Tetragonal Sr2Pt6BC from first principles

Sr2Pt6BC was derived from CaPt3B (P4mm; itself a constructed crystal) by replacing Ca by Sr, then making a 1 + 1 superlattice of B and C (001) planes (on the ordered crystal's own axes).

How was it computed?
The geometry is from r2SCAN (our DFT code, 500 eV cutoff) under symmetry constraints. Values from the hybrid HSE06 (our DFT code) and PBEsol (our DFT code) follow a separate relaxation.

Computing times, on virtual CPUs of a shared AMD EPYC server
Method | k-points | One run
r2SCAN (our DFT code) | 8×8×3 | 66 s on 1 CPU
r2SCAN (VASP) | 8×8×3 | not given
PBEsol (our DFT code) | 8×8×3 | 32 s on 1 CPU
revTPSS (VASP) | 8×8×3 | not given
HSE06 (our DFT code) | 8×8×3 | 65 s on 6 CPUs
One run is the wall time to compute the 10-atom cell from scratch, at fixed geometry with those k-points, plus any analysis of its bands, orbitals and charges, which differs between methods.

The formation energy's elemental references include diamond-cubic C. HSE06 tends to make a metal's bands too wide and its moments too large, so a GGA is often nearer to measurement. The density of states is a broadened average over interpolated bands, and can be 20% or more from the value at the Fermi level itself.

Where are the atoms?
The crystal is tetragonal (P4mm). Its primitive cell in POSCAR format:
Sr2Pt6BC
1.0
4.0341 0 0
0 4.0341 0
0 0 10.0751
C B Sr Pt
1 1 2 6
Direct
0.5 0.5 0.3469
0.5 0.5 0.8481
0 0 0.9983
0 0 0.5057
0.5 0.5 0.0555
0.5 0.5 0.547
0.5 0 0.2623
0.5 0 0.7549
0 0.5 0.2623
0 0.5 0.7549

What does the calculation predict?
Property | r2SCAN | HSE06 | PBEsol
Formation energy (eV/atom) | −0.488 | −0.487 | −0.412
Volume per atom (Å³) | 16.40 | 16.28 | 15.99
Bulk modulus (GPa) | n/a | n/a | 169
Density of states within 0.4 eV of E_F (states/eV per atom) | 0.26 | 0.21 | 0.28
Shear modulus (GPa) | n/a | n/a | 53
Debye temperature from elasticity (K) | n/a | n/a | 258

It has no band gap in r2SCAN. It has none in HSE06 either.

What is known of its stability?
At 0 K, PBEsol finds no imaginary vibration at the zone centre.